Relaxed structures: In0.1875Al0.125Ga0.6875As/In0.4375Ga0.5625As0.8125P0.1875 on GaAs(001)

Each layer is strained to the substrate's lattice, and an alloy is one quasirandom cell.

A superlattice of the two layers (Al2As43Ga29In17P5), relaxed in r2SCAN:
96
Lattice="7.9917 0 0 0 7.9917 0 0 0 35.2752" pbc="T T T"
Ga 7.984 4.072 0.697
Ga 3.998 4.048 0.825
In 0.008 7.893 0.775
In 3.986 7.936 0.827
As 1.952 4.046 2.19
As 6.034 4.042 2.197
As 1.979 7.972 2.426
As 6.009 7.974 2.409
Ga 1.956 2.07 3.669
Ga 6.028 2.064 3.669
Ga 1.963 5.943 3.737
Ga 6.016 5.948 3.731
As 3.992 2.114 5.025
As 7.988 2.017 5.146
As 3.992 5.895 5.078
As 7.984 5.989 5.182
In 3.99 0.02 6.564
Al 7.988 0.011 6.587
Ga 3.994 3.992 6.556
Ga 7.99 3.996 6.569
As 1.998 3.986 7.963
As 5.99 3.993 7.961
As 1.899 0.003 8.104
As 6.082 0.006 8.101
Al 1.977 2.045 9.435
Ga 6.008 2.054 9.436
Ga 1.979 5.937 9.433
Ga 6.007 5.941 9.433
As 3.992 2.096 10.801
As 3.994 5.905 10.814
As 7.991 2.124 10.852
As 7.988 5.879 10.865
In 4.002 0.012 12.324
In 7.983 0.014 12.339
Ga 3.995 3.992 12.321
Ga 7.988 3.991 12.402
As 2.03 3.985 13.792
As 5.957 3.987 13.791
As 2.004 0.022 13.935
As 5.985 0.022 13.956
Ga 2.019 5.974 15.229
Ga 5.969 5.962 15.241
Ga 2.029 2.029 15.295
Ga 5.96 2.042 15.305
As 0.002 2.049 16.648
As 0.002 5.955 16.57
As 3.99 6.031 16.662
As 3.991 1.954 16.769
Ga 3.997 7.935 18.17
In 7.979 7.963 18.181
In 0.039 4.04 18.287
In 3.961 4.046 18.314
As 2.095 7.893 19.681
As 5.887 7.887 19.714
P 1.988 4.105 19.86
As 6.008 4.105 19.874
In 2.036 1.992 21.212
Ga 1.984 6.006 21.23
In 5.951 1.958 21.278
Ga 6.006 6.038 21.315
P 0.035 6.088 22.598
As 3.958 5.99 22.702
As 0.021 1.899 22.799
As 3.97 2.016 22.914
Ga 0.043 7.89 24.127
In 0.065 4.085 24.182
Ga 3.934 4.057 24.228
Ga 3.974 7.941 24.172
As 6.011 7.879 25.501
As 5.9 4.099 25.626
As 2.003 7.963 25.6
P 2.102 4.008 25.712
Ga 2.047 1.998 27.023
Ga 2.04 5.98 27.02
In 5.971 1.954 27.069
Ga 5.96 6.03 27.056
As 0.015 5.993 28.353
As 0.125 2.003 28.494
As 3.986 6.093 28.484
As 3.895 1.883 28.631
In 0.061 4.053 30.047
In 0.03 7.938 30.047
In 3.946 4.048 30.062
Ga 3.957 7.917 30.092
P 1.995 4.115 31.635
As 6.006 4.083 31.599
As 2.074 7.862 31.632
As 5.912 7.875 31.566
In 2.017 2.047 33.045
In 5.967 1.987 33.078
Ga 1.967 5.924 33.114
Ga 6.024 5.967 33.106
As 3.997 5.897 34.506
P 7.989 5.915 34.462
As 0.006 2.058 34.642
As 3.982 2.09 34.702
